Relaxed surfaces of LaRu3Ta2 (P4/mmm)

Miller indices refer to the conventional cell with roughly a = 3.1 Å, c = 10.6 Å. A slab's termination, or an adsorbate's site, needn't be the most stable one. Unless it was free, the lattice is the bulk crystal's, which may come from another functional.

A (001) slab with La beyond the crystal's formula (2 La, 3 Ru and 2 Ta atoms), relaxed in PBEsol:
7
Lattice="3.1343 0 0 0 3.1343 0 0 0 26.3162" pbc="T T F"
La 0 0 7.954
Ru 1.567 1.567 10.098
Ta 0 0 11.524
Ru 1.567 1.567 13.158
Ta 0 0 14.792
Ru 1.567 1.567 16.218
La 0 0 18.363

A (001) slab (2 La, 6 Ru and 4 Ta atoms), relaxed in PBEsol:
12
Lattice="4.4326 0 0 0 4.4326 0 0 0 26.3162" pbc="T T F"
La 0 0 8.191
Ru 2.216 0 10.086
Ru 0 2.216 10.086
Ta 2.216 2.216 11.459
Ta 0 0 11.554
Ru 2.216 0 13.158
Ru 0 2.216 13.158
Ta 2.216 2.216 14.763
Ta 0 0 14.857
Ru 2.216 0 16.23
Ru 0 2.216 16.23
La 2.216 2.216 18.125

A (001) slab with La2Ru beyond the crystal's formula (3 La, 4 Ru and 2 Ta atoms), relaxed in PBEsol:
9
Lattice="3.1343 0 0 0 3.1343 0 0 0 29.6259" pbc="T T F"
La 0 0 7.591
Ru 1.567 1.567 9.552
Ta 0 0 11.141
Ru 1.567 1.567 12.545
La 0 0 14.813
Ru 1.567 1.567 17.081
Ta 0 0 18.485
Ru 1.567 1.567 20.074
La 0 0 22.035
